Orthorhombic LaPd4Al from first principles

This crystal was derived from LaPd4Ga (Cmmm; itself a constructed crystal) by replacing Ga by Al.

Structure relaxed by r2SCAN in the program VASP. Relaxed separately: PBEsol (VASP) and the machine-learned potential PET-OMat-S.

Computing times, on virtual CPUs of a shared Intel Xeon server
Method | k-points | One run
r2SCAN (VASP) | 8×8×8 | not given
PBEsol (VASP) | 8×8×8 | not given
r2SCAN-L (VASP) | 8×8×8 | not given
PET-OMat-S | n/a | under 1 s on 1 CPU
PBEsol+DMFT (w2dynamics) | 8×8×8 | 15 min on 8 CPUs
One run is the wall time to compute the 6-atom cell from scratch, at fixed geometry with those k-points, plus any analysis of its bands, orbitals and charges, which differs between methods. DMFT's k-points and times are for primitive cells, which can have fewer atoms, and one run covers its bands and all the iterations of its loop.

The density of states is a broadened average over interpolated bands, and can be 20% or more from the value at the Fermi level itself.

The crystal is orthorhombic (Cmmm). Its primitive cell in extended XYZ format, in Å:
6
Lattice="2.8225 -4.3628 0 2.8225 4.3628 0 0 0 4.4337" pbc="T T T"
Al 2.822 0 2.217
Pd 1.411 2.181 2.217
Pd 1.411 -2.181 2.217
Pd 2.822 -1.39 0
Pd 2.822 1.39 0
La 0 0 0

Property | r2SCAN | PBEsol | PET-OMat-S
Formation energy (eV/atom) | −0.896 | −0.849 | −0.866
Volume per atom (Å³) | 18.20 | 17.70 | 18.53
Bulk modulus (GPa) | 132 | 139 | 118
Density of states at E_F (states/eV per atom) | 0.30 | 0.31 | n/a
Shear modulus (GPa) | 45 | 49 | 42
Debye temperature from elasticity (K) | 285 | 297 | 274

It has no band gap in r2SCAN, and the states at the Fermi level are mainly Pd d and Pd p. Dynamical mean-field theory (PBEsol+DMFT in w2dynamics; U = 5.1 eV and J = 0.7 eV on Pd d; no 4f states) describes the paramagnet at 600 K. Such results depend on U and J. The paramagnet is a Fermi liquid. It has a mass enhancement of 1.0 and no large unscreened d moment.

At 0 K, PET-OMat-S finds no imaginary vibration in a supercell of 48 atoms.